Relaxed structures: GaN/AlN on Al0.3125Ga0.6875N(0001)

Each layer is strained to the substrate's lattice, and an alloy is one quasirandom cell.

A superlattice of the two layers (Al6Ga6N12), relaxed in r2SCAN:
24
Lattice="3.157 0 0 -1.5785 2.734 0 0 0 30.3515" pbc="T T T"
N 1.579 0.911 0.648
Ga 0 1.823 1.296
N 0 1.823 3.254
Ga 1.579 0.911 3.891
N 1.579 0.911 5.85
Ga 0 1.823 6.487
N 0 1.823 8.447
Ga 1.579 0.911 9.084
N 1.579 0.911 11.044
Ga 0 1.823 11.681
N 0 1.823 13.64
Ga 1.579 0.911 14.28
N 1.578 0.911 16.246
Al 0 1.823 16.806
N 0 1.823 18.696
Al 1.578 0.911 19.267
N 1.578 0.911 21.156
Al 0 1.823 21.728
N 0 1.823 23.617
Al 1.578 0.911 24.19
N 1.578 0.911 26.079
Al 0 1.823 26.651
N 0 1.823 28.541
Al 1.578 0.911 29.11
